Relaxed structures: I4/mcm Ta2B(101) on Cmmm Ta5B6(010)

3 cells of Ta2B(101) on 6 of Ta5B6(010), with [1-1-1] along [10-1]; the film is strained by −0.5% and −4.8% in the plane and +1.7% along its normal. The learned potential PET-MAD placed the film on the substrate, for up to three pairs of terminations. DFT then relaxed up to 6 Å on each side of the interface, with the rest of the substrate held and the rest of the film rigid, and the same atoms of each slab alone.

The interface (93 B and 102 Ta atoms), relaxed in r2SCAN+rVV10:
195
Lattice="3.14 3.2814 0 -9.42 9.8443 0 0 0 48" pbc="T T F"
B 0.003 1.637 6.691
B -3.137 4.918 6.691
B 0.003 4.918 6.691
B -6.277 8.2 6.691
B -3.137 8.2 6.691
B -6.277 11.481 6.691
Ta -1.567 3.278 7.069
Ta 1.573 3.278 7.069
Ta -4.707 6.559 7.069
Ta -1.567 6.559 7.069
Ta -7.847 9.841 7.069
Ta -4.707 9.841 7.069
Ta 0.001 1.637 8.971
Ta -3.139 4.919 8.971
Ta 0.001 4.919 8.971
Ta -6.279 8.2 8.971
Ta -3.139 8.2 8.971
Ta -6.279 11.482 8.971
B -1.57 3.279 9.65
B 1.57 3.279 9.65
B -4.71 6.56 9.65
B -1.57 6.56 9.65
B -7.85 9.841 9.65
B -4.71 9.841 9.65
B 0 3.279 10.73
B -3.14 6.56 10.73
B 0 6.56 10.73
B -6.28 9.842 10.73
B -3.14 9.842 10.73
B -6.28 13.123 10.73
Ta -1.57 4.92 11.449
Ta 1.57 4.92 11.449
Ta -4.71 8.201 11.449
Ta -1.57 8.201 11.449
Ta -7.85 11.483 11.449
Ta -4.71 11.483 11.449
Ta 0 0 13.252
Ta -3.14 3.281 13.252
Ta 0 3.281 13.252
Ta -6.28 6.563 13.252
Ta -3.14 6.563 13.252
Ta -6.28 9.844 13.252
B -1.57 1.641 13.97
B 1.57 1.641 13.97
B -4.71 4.922 13.97
B -1.57 4.922 13.97
B -7.85 8.204 13.97
B -4.71 8.204 13.97
B 0 1.641 14.943
B -3.14 4.922 14.943
B 0 4.922 14.943
B -6.28 8.204 14.943
B -3.14 8.204 14.943
B -6.28 11.485 14.943
Ta -1.57 3.281 15.838
Ta 1.57 3.281 15.838
Ta -4.71 6.563 15.838
Ta -1.57 6.563 15.838
Ta -7.85 9.844 15.838
Ta -4.71 9.844 15.838
B 0 1.641 16.734
B -3.14 4.922 16.734
B 0 4.922 16.734
B -6.28 8.204 16.734
B -3.14 8.204 16.734
B -6.28 11.485 16.734
B -1.57 1.641 17.707
B 1.57 1.641 17.707
B -4.71 4.922 17.707
B -1.57 4.922 17.707
B -7.85 8.204 17.707
B -4.71 8.204 17.707
Ta 0 0 18.425
Ta -3.14 3.281 18.425
Ta 0 3.281 18.425
Ta -6.28 6.563 18.425
Ta -3.14 6.563 18.425
Ta -6.28 9.844 18.425
Ta -1.57 1.641 20.23
Ta 1.57 1.641 20.23
Ta -4.71 4.922 20.23
Ta -1.57 4.922 20.23
Ta -7.85 8.204 20.23
Ta -4.71 8.204 20.23
B 0 0 20.959
B -3.14 3.281 20.959
B 0 3.281 20.959
B -6.28 6.563 20.959
B -3.14 6.563 20.959
B -6.28 9.844 20.959
B -1.57 3.281 22.018
B 1.57 3.281 22.018
B -4.71 6.563 22.018
B -1.57 6.563 22.018
B -7.85 9.844 22.018
B -4.71 9.844 22.018
Ta 0 1.641 22.748
Ta -3.14 4.922 22.748
Ta 0 4.922 22.748
Ta -6.28 8.204 22.748
Ta -3.14 8.204 22.748
Ta -6.28 11.485 22.748
Ta -1.564 3.276 24.55
Ta -1.58 6.549 24.529
Ta 1.59 3.295 24.569
Ta -4.721 6.569 24.551
Ta -4.716 9.85 24.569
Ta -7.85 9.851 24.57
B 0.015 1.658 25.3
B -3.156 4.898 25.254
B 0.002 4.926 25.283
B -6.274 8.199 25.297
B -3.149 8.214 25.283
B -6.275 11.5 25.3
B -1.595 8.168 26.237
B -1.543 1.667 26.283
B 1.583 1.662 26.278
B -1.589 4.915 26.25
B -7.839 8.212 26.264
B -4.716 8.203 26.287
Ta 0.021 3.316 27.127
Ta -3.187 6.521 27.072
Ta -0.026 6.556 27.121
Ta -6.245 9.847 27.136
Ta 0.005 0.039 27.237
Ta -3.116 9.804 27.218
B -1.631 4.905 28.026
B -1.601 8.104 27.967
B -7.794 11.478 28.044
B -4.716 11.452 28
B -1.509 1.757 28.063
B -4.733 8.278 28.056
B -1.586 3.365 28.981
B -6.388 11.559 29.087
Ta 0.01 5.008 29.65
Ta -3.203 7.536 29.584
Ta -7.58 9.616 29.637
Ta 0.402 2.322 29.909
Ta -3.421 4.718 29.853
Ta -4.596 10.099 29.911
B -5.304 6.276 30.108
Ta 2.639 3.591 31.252
Ta -5.7 8.124 31.387
B -4.019 6.433 31.527
Ta -1.585 6.035 31.559
Ta -1.666 3.108 31.777
B 0.385 4.295 31.849
B -7.951 8.684 31.846
Ta -6.916 10.79 31.966
Ta -2.793 8.49 32.075
Ta 0.629 2.424 33.258
B 1.663 4.509 33.288
Ta -3.457 4.68 33.262
Ta -4.567 10.12 33.277
B -6.683 8.922 33.435
B -2.312 6.739 33.711
Ta -0.546 5.124 33.912
Ta -4.731 7.305 33.87
Ta -8.977 9.531 33.865
Ta -1.612 3.085 35.152
Ta -2.659 8.554 35.152
Ta -6.845 10.741 35.152
B 0.212 1.473 35.449
B -0.835 6.942 35.449
B -5.022 9.129 35.449
Ta 1.334 3.529 35.768
Ta -2.853 5.717 35.768
Ta -7.039 7.905 35.768
Ta -0.457 5.103 37.049
Ta -4.644 7.291 37.049
Ta -8.83 9.479 37.049
B -2.534 3.88 37.236
B -3.581 9.349 37.236
B -7.768 11.537 37.236
Ta -0.651 2.312 37.659
Ta -1.698 7.781 37.659
Ta -5.885 9.969 37.659
Ta 1.506 3.483 38.894
Ta -2.681 5.671 38.894
Ta -6.868 7.859 38.894
B -0.762 4.112 39.346
B -4.949 6.3 39.346
B -5.996 11.768 39.346
Ta 0.227 6.229 39.531
Ta -3.96 8.417 39.531
Ta -8.146 10.604 39.531
Ta -0.584 2.329 40.843
Ta -1.631 7.798 40.843
Ta -5.817 9.986 40.843
B 0.515 4.306 40.895
B -3.672 6.494 40.895
B -7.859 8.681 40.895
Ta 2.414 2.782 41.347
Ta -1.772 4.97 41.347
Ta -5.959 7.158 41.347

The strained slab of I4/mcm Ta2B(101) alone (21 B and 42 Ta atoms), relaxed in r2SCAN+rVV10:
63
Lattice="3.14 3.2814 0 -9.42 9.8443 0 0 0 25.6" pbc="T T F"
Ta 0.815 5.382 6.916
Ta -3.372 7.57 6.916
Ta -7.559 9.757 6.916
Ta 0.597 2.562 7.415
B -1.106 4.109 7.417
Ta -3.59 4.75 7.415
B -5.293 6.297 7.418
Ta -4.637 10.219 7.415
B -6.34 11.766 7.417
Ta 2.617 3.805 8.724
Ta -1.57 5.992 8.724
Ta -5.757 8.18 8.724
B 0.129 4.303 8.906
B -4.058 6.491 8.906
B -8.244 8.678 8.906
Ta -1.772 3.037 9.399
Ta -2.818 8.506 9.399
Ta -7.005 10.694 9.398
Ta 0.692 2.561 10.587
Ta -3.494 4.748 10.587
Ta -4.541 10.217 10.588
B 1.877 4.568 11.001
B -2.31 6.756 11.001
B -6.497 8.944 11.001
Ta -0.534 5.144 11.227
Ta -4.721 7.331 11.227
Ta -8.908 9.519 11.227
Ta -1.625 3.122 12.509
Ta -2.672 8.591 12.509
Ta -6.859 10.779 12.509
B 0.198 1.51 12.806
B -0.849 6.979 12.806
B -5.035 9.167 12.806
Ta 1.321 3.567 13.125
Ta -2.866 5.754 13.125
Ta -7.053 7.942 13.125
Ta -0.47 5.141 14.406
Ta -4.657 7.328 14.406
Ta -8.844 9.516 14.406
B 1.639 1.73 14.593
B -2.548 3.918 14.593
B -3.595 9.387 14.593
Ta -0.665 2.35 15.016
Ta -1.712 7.819 15.016
Ta -5.898 10.006 15.016
Ta 1.492 3.521 16.25
Ta -2.695 5.708 16.25
Ta -6.881 7.896 16.25
B -0.776 4.149 16.703
B -4.963 6.337 16.703
B -6.009 11.806 16.703
Ta 0.213 6.266 16.888
Ta -3.973 8.454 16.888
Ta -8.16 10.642 16.888
Ta -0.598 2.367 18.199
Ta -1.644 7.836 18.199
Ta -5.831 10.023 18.199
B 0.501 4.344 18.252
B -3.685 6.531 18.252
B -7.872 8.719 18.252
Ta 2.401 2.82 18.704
Ta -1.786 5.007 18.704
Ta -5.973 7.195 18.704

The interface (93 B and 102 Ta atoms), relaxed in r2SCAN+rVV10:
195
Lattice="3.14 3.2814 0 -9.42 9.8443 0 0 0 48" pbc="T T F"
B -3.135 3.28 6.729
B 0.005 3.28 6.729
B -6.275 6.561 6.729
B -3.135 6.561 6.729
B -9.415 9.843 6.729
B -6.275 9.843 6.729
Ta -1.565 1.639 7.108
Ta -4.705 4.921 7.108
Ta -1.565 4.921 7.108
Ta -7.845 8.202 7.108
Ta -4.705 8.202 7.108
Ta -7.845 11.483 7.108
Ta -3.138 3.281 9.006
Ta 0.002 3.281 9.006
Ta -6.278 6.562 9.006
Ta -3.138 6.562 9.006
Ta -9.418 9.844 9.006
Ta -6.278 9.844 9.006
B -1.569 1.64 9.664
B -4.709 4.921 9.664
B -1.569 4.921 9.664
B -7.849 8.203 9.664
B -4.709 8.203 9.664
B -7.849 11.484 9.664
B 0 1.64 10.674
B -3.14 4.921 10.674
B 0 4.921 10.674
B -6.28 8.203 10.674
B -3.14 8.203 10.674
B -6.28 11.484 10.674
Ta -1.57 3.281 11.553
Ta 1.57 3.281 11.553
Ta -4.71 6.563 11.553
Ta -1.57 6.563 11.553
Ta -7.85 9.844 11.553
Ta -4.71 9.844 11.553
B 0 1.641 12.448
B -3.14 4.922 12.448
B 0 4.922 12.448
B -6.28 8.204 12.448
B -3.14 8.204 12.448
B -6.28 11.485 12.448
B -1.57 1.641 13.421
B 1.57 1.641 13.421
B -4.71 4.922 13.421
B -1.57 4.922 13.421
B -7.85 8.204 13.421
B -4.71 8.204 13.421
Ta 0 0 14.14
Ta -3.14 3.281 14.14
Ta 0 3.281 14.14
Ta -6.28 6.563 14.14
Ta -3.14 6.563 14.14
Ta -6.28 9.844 14.14
Ta -1.57 1.641 15.944
Ta 1.57 1.641 15.944
Ta -4.71 4.922 15.944
Ta -1.57 4.922 15.944
Ta -7.85 8.204 15.944
Ta -4.71 8.204 15.944
B 0 0 16.674
B -3.14 3.281 16.674
B 0 3.281 16.674
B -6.28 6.563 16.674
B -3.14 6.563 16.674
B -6.28 9.844 16.674
B -1.57 3.281 17.733
B 1.57 3.281 17.733
B -4.71 6.563 17.733
B -1.57 6.563 17.733
B -7.85 9.844 17.733
B -4.71 9.844 17.733
Ta 0 1.641 18.462
Ta -3.14 4.922 18.462
Ta 0 4.922 18.462
Ta -6.28 8.204 18.462
Ta -3.14 8.204 18.462
Ta -6.28 11.485 18.462
Ta -1.57 3.281 20.267
Ta 1.57 3.281 20.267
Ta -4.71 6.563 20.267
Ta -1.57 6.563 20.267
Ta -7.85 9.844 20.267
Ta -4.71 9.844 20.267
B 0 1.641 20.985
B -3.14 4.922 20.985
B 0 4.922 20.985
B -6.28 8.204 20.985
B -3.14 8.204 20.985
B -6.28 11.485 20.985
B -1.57 1.641 21.958
B 1.57 1.641 21.958
B -4.71 4.922 21.958
B -1.57 4.922 21.958
B -7.85 8.204 21.958
B -4.71 8.204 21.958
Ta -3.135 3.276 22.845
Ta -6.28 6.57 22.849
Ta -3.138 6.56 22.837
Ta -6.282 9.847 22.838
Ta 0 0.005 22.851
Ta -0.002 3.276 22.864
B -4.705 4.929 23.739
B -7.858 8.215 23.745
B -4.708 8.204 23.739
B 1.574 1.649 23.761
B -1.566 4.901 23.751
B 1.569 4.921 23.77
B -3.133 4.918 24.736
B -6.282 8.212 24.713
B -3.138 8.207 24.723
B -6.277 11.501 24.746
B 0 1.643 24.75
B -0.001 4.907 24.766
Ta -4.699 6.566 25.439
Ta -1.566 6.558 25.387
Ta -7.83 9.861 25.441
Ta -4.717 9.851 25.416
Ta -1.583 3.266 25.478
Ta 1.576 3.285 25.462
Ta -6.282 8.156 27.17
Ta 0.01 1.657 27.261
Ta -3.199 4.925 27.35
Ta -3.096 8.242 27.261
Ta -0.097 4.909 27.459
B -1.616 6.545 27.586
Ta -6.182 11.531 27.585
B 1.57 3.241 27.83
B -4.722 9.774 27.791
B -7.789 9.95 27.827
B -1.611 3.204 28.025
B -4.673 6.657 28.171
B -0.337 3.257 29.289
B -4.622 5.426 29.416
Ta 1.753 4.52 29.642
Ta -2.549 6.618 29.569
Ta -6.56 9.072 29.575
Ta 1.549 1.793 29.945
Ta -3.716 9.484 29.889
Ta -2.7 3.912 30.027
B -5.453 11.076 30.098
Ta -0.525 5.127 31.29
Ta -4.761 7.386 31.328
Ta -8.937 9.6 31.384
B -7.229 7.906 31.545
B -2.77 5.78 31.828
Ta -0.693 2.423 31.95
B 1.397 3.6 31.861
Ta -1.738 7.882 31.869
Ta -6.016 9.956 32.03
Ta -2.542 3.915 33.236
Ta -3.554 9.422 33.206
Ta 1.637 1.735 33.261
B -1.503 6.004 33.344
B -0.474 0.541 33.426
B -5.553 8.176 33.572
Ta -3.763 6.599 33.844
Ta -7.948 8.764 33.847
Ta 0.387 4.434 33.862
Ta -0.631 2.361 35.12
Ta -1.678 7.83 35.12
Ta -5.865 10.017 35.12
B 0.145 6.218 35.417
B -4.041 8.405 35.417
B -8.228 10.593 35.417
Ta 2.315 2.805 35.736
Ta -1.872 4.993 35.736
Ta -6.059 7.181 35.736
Ta 0.524 4.379 37.017
Ta -3.663 6.567 37.017
Ta -7.85 8.755 37.017
B -1.554 3.156 37.204
B -2.601 8.625 37.204
B -6.787 10.813 37.204
Ta 0.329 1.588 37.627
Ta -0.718 7.057 37.627
Ta -4.904 9.245 37.627
Ta 2.486 2.76 38.862
Ta -1.7 4.947 38.862
Ta -5.887 7.135 38.862
B 0.218 3.388 39.314
B -3.968 5.575 39.314
B -5.015 11.044 39.314
Ta -1.933 2.224 39.499
Ta -2.979 7.693 39.499
Ta -7.166 9.88 39.499
Ta 0.397 1.605 40.811
Ta -0.65 7.074 40.811
Ta -4.837 9.262 40.811
B 1.495 3.582 40.863
B -2.691 5.77 40.863
B -6.878 7.957 40.863
Ta -0.792 4.246 41.315
Ta -4.979 6.434 41.315
Ta -6.025 11.903 41.315

The interface (93 B and 102 Ta atoms), relaxed in r2SCAN+rVV10:
195
Lattice="3.14 3.2814 0 -9.42 9.8443 0 0 0 48" pbc="T T F"
B -1.569 1.64 6.529
B -4.709 4.921 6.529
B -1.569 4.921 6.529
B -7.849 8.203 6.529
B -4.709 8.203 6.529
B -7.849 11.484 6.529
Ta -0.001 3.278 7.27
Ta -3.141 6.559 7.27
Ta -0.001 6.559 7.27
Ta -6.281 9.841 7.27
Ta -3.141 9.841 7.27
Ta -6.281 13.122 7.27
B 1.568 1.637 8.244
B -1.572 4.919 8.244
B 1.568 4.919 8.244
B -4.712 8.2 8.244
B -1.572 8.2 8.244
B -4.712 11.482 8.244
B -0.003 1.639 9.199
B -3.143 4.921 9.199
B -0.003 4.921 9.199
B -6.283 8.202 9.199
B -3.143 8.202 9.199
B -6.283 11.483 9.199
Ta -1.571 3.28 9.923
Ta 1.569 3.28 9.923
Ta -4.711 6.561 9.923
Ta -1.571 6.561 9.923
Ta -7.851 9.843 9.923
Ta -4.711 9.843 9.923
Ta 0 1.641 11.735
Ta -3.14 4.922 11.735
Ta 0 4.922 11.735
Ta -6.28 8.204 11.735
Ta -3.14 8.204 11.735
Ta -6.28 11.485 11.735
B -1.57 3.281 12.464
B 1.57 3.281 12.464
B -4.71 6.563 12.464
B -1.57 6.563 12.464
B -7.85 9.844 12.464
B -4.71 9.844 12.464
B 0 0 13.523
B -3.14 3.281 13.523
B 0 3.281 13.523
B -6.28 6.563 13.523
B -3.14 6.563 13.523
B -6.28 9.844 13.523
Ta -1.57 1.641 14.253
Ta 1.57 1.641 14.253
Ta -4.71 4.922 14.253
Ta -1.57 4.922 14.253
Ta -7.85 8.204 14.253
Ta -4.71 8.204 14.253
Ta 0 0 16.058
Ta -3.14 3.281 16.058
Ta 0 3.281 16.058
Ta -6.28 6.563 16.058
Ta -3.14 6.563 16.058
Ta -6.28 9.844 16.058
B -1.57 1.641 16.776
B 1.57 1.641 16.776
B -4.71 4.922 16.776
B -1.57 4.922 16.776
B -7.85 8.204 16.776
B -4.71 8.204 16.776
B 0 1.641 17.749
B -3.14 4.922 17.749
B 0 4.922 17.749
B -6.28 8.204 17.749
B -3.14 8.204 17.749
B -6.28 11.485 17.749
Ta -1.57 3.281 18.644
Ta 1.57 3.281 18.644
Ta -4.71 6.563 18.644
Ta -1.57 6.563 18.644
Ta -7.85 9.844 18.644
Ta -4.71 9.844 18.644
B 0 1.641 19.539
B -3.14 4.922 19.539
B 0 4.922 19.539
B -6.28 8.204 19.539
B -3.14 8.204 19.539
B -6.28 11.485 19.539
B -1.57 1.641 20.512
B 1.57 1.641 20.512
B -4.71 4.922 20.512
B -1.57 4.922 20.512
B -7.85 8.204 20.512
B -4.71 8.204 20.512
Ta 0 0 21.231
Ta -3.14 3.281 21.231
Ta 0 3.281 21.231
Ta -6.28 6.563 21.231
Ta -3.14 6.563 21.231
Ta -6.28 9.844 21.231
Ta 1.564 1.654 23.032
Ta -4.71 8.188 23.015
Ta -1.561 8.184 23.039
Ta -4.721 11.494 23.026
Ta -1.567 1.655 23.057
Ta -1.566 4.919 23.07
B -6.286 9.844 23.742
B -3.141 9.835 23.73
B -0.008 0.014 23.775
B -3.137 3.287 23.829
B 0.01 3.298 23.814
B -3.141 6.536 23.774
B -4.704 6.546 24.821
B -7.862 9.849 24.815
B -4.721 9.83 24.788
B -1.565 3.294 24.877
B 1.575 3.3 24.866
B -1.561 6.559 24.895
Ta -6.285 8.169 25.49
Ta -3.145 8.202 25.488
Ta -6.295 11.478 25.543
Ta 0.03 1.661 25.584
Ta -3.149 4.934 25.632
Ta 0.017 4.942 25.62
Ta -7.81 9.718 27.317
Ta -4.764 9.828 27.289
Ta -1.523 3.31 27.401
Ta -4.831 6.612 27.579
Ta -1.636 6.63 27.581
Ta 1.704 3.33 27.69
B -3.238 8.225 27.663
B -6.246 11.398 27.939
B 0.129 1.724 27.96
B -0.02 4.912 28.07
B -3.128 4.907 28.175
B -6.118 9.104 29.234
B -1.696 4.936 29.278
Ta -3.816 8.538 29.709
Ta -7.937 10.802 29.724
Ta -2.856 2.996 29.825
B -5.877 7.36 29.851
Ta -5.064 11.225 30.039
Ta 0.133 3.528 30.126
Ta -4.055 5.738 30.22
B 2.595 2.951 30.266
Ta -1.932 6.948 31.516
Ta -0.915 1.506 31.557
Ta -6.13 9.161 31.585
B -8.632 9.662 31.696
B -0.006 5.378 32.038
B -4.226 7.56 31.959
Ta -2.073 4.199 32.125
Ta -3.16 9.643 32.165
Ta -7.414 11.706 32.213
Ta -3.92 5.702 33.424
Ta -4.954 11.214 33.418
Ta 0.252 3.506 33.451
B -1.86 2.316 33.604
B -2.855 7.773 33.618
B -6.93 9.955 33.8
Ta 0.077 0.699 34.043
Ta -0.992 6.202 34.059
Ta -5.134 8.362 34.068
Ta -2.022 4.136 35.322
Ta -3.068 9.605 35.322
Ta -7.255 11.793 35.322
B -0.198 2.524 35.62
B -4.385 4.712 35.62
B -5.431 10.181 35.62
Ta 0.924 4.581 35.938
Ta -3.262 6.768 35.938
Ta -7.449 8.956 35.938
Ta 0.18 0.686 37.22
Ta -0.866 6.155 37.22
Ta -5.053 8.342 37.22
B 1.243 2.744 37.407
B -2.944 4.931 37.407
B -3.991 10.401 37.407
Ta -1.061 3.364 37.83
Ta -5.248 5.551 37.83
Ta -6.294 11.02 37.83
Ta 1.096 4.535 39.064
Ta -3.091 6.722 39.064
Ta -7.277 8.91 39.064
B -1.172 5.163 39.517
B -5.359 7.351 39.517
B -6.405 12.82 39.517
Ta 0.864 1.811 39.702
Ta -3.323 3.999 39.702
Ta -4.369 9.468 39.702
Ta -0.994 3.381 41.013
Ta -5.18 5.568 41.013
Ta -6.227 11.037 41.013
B 0.105 5.358 41.066
B -4.082 7.545 41.066
B -8.268 9.733 41.066
Ta 2.005 3.834 41.518
Ta -2.182 6.021 41.518
Ta -6.369 8.209 41.518
